Relaxed surfaces of KCuO2 (Cmcm)

Miller indices refer to the conventional cell with roughly a = 4.4 Å, b = 11.7 Å, c = 5.4 Å. A slab's termination, or an adsorbate's site, needn't be the most stable one. Unless it was free, the lattice is the bulk crystal's, which may come from another functional.

A (100) slab (10 Cu, 10 K and 20 O atoms), relaxed in r2SCAN+U:
40
Lattice="5.4022 0 0 0 11.5978 0 0 0 24.3762" pbc="T T F"
K 1.351 3.314 7.811
K 4.052 8.284 7.811
Cu 1.351 0.011 7.886
O 2.713 1.221 7.92
O 5.39 1.221 7.92
O 0.012 10.377 7.92
O 2.689 10.377 7.92
Cu 4.052 11.587 7.886
O 0.026 4.576 9.902
O 2.675 4.576 9.902
Cu 1.351 5.826 9.908
Cu 4.052 5.772 9.908
O 2.727 7.022 9.902
O 5.376 7.022 9.902
K 4.052 2.271 10.007
K 1.351 9.327 10.007
Cu 1.351 0.027 12.188
O 2.723 1.225 12.188
O 5.38 1.225 12.188
K 1.351 3.496 12.188
K 4.052 8.102 12.188
O 0.022 10.372 12.188
O 2.679 10.372 12.188
Cu 4.052 11.571 12.188
K 4.052 2.271 14.369
K 1.351 9.327 14.369
O 0.026 4.576 14.474
O 2.675 4.576 14.474
Cu 1.351 5.826 14.468
Cu 4.052 5.772 14.468
O 2.727 7.022 14.474
O 5.376 7.022 14.474
Cu 1.351 0.011 16.49
O 2.713 1.221 16.456
O 5.39 1.221 16.456
O 0.012 10.377 16.456
O 2.689 10.377 16.456
Cu 4.052 11.587 16.49
K 1.351 3.314 16.565
K 4.052 8.284 16.565
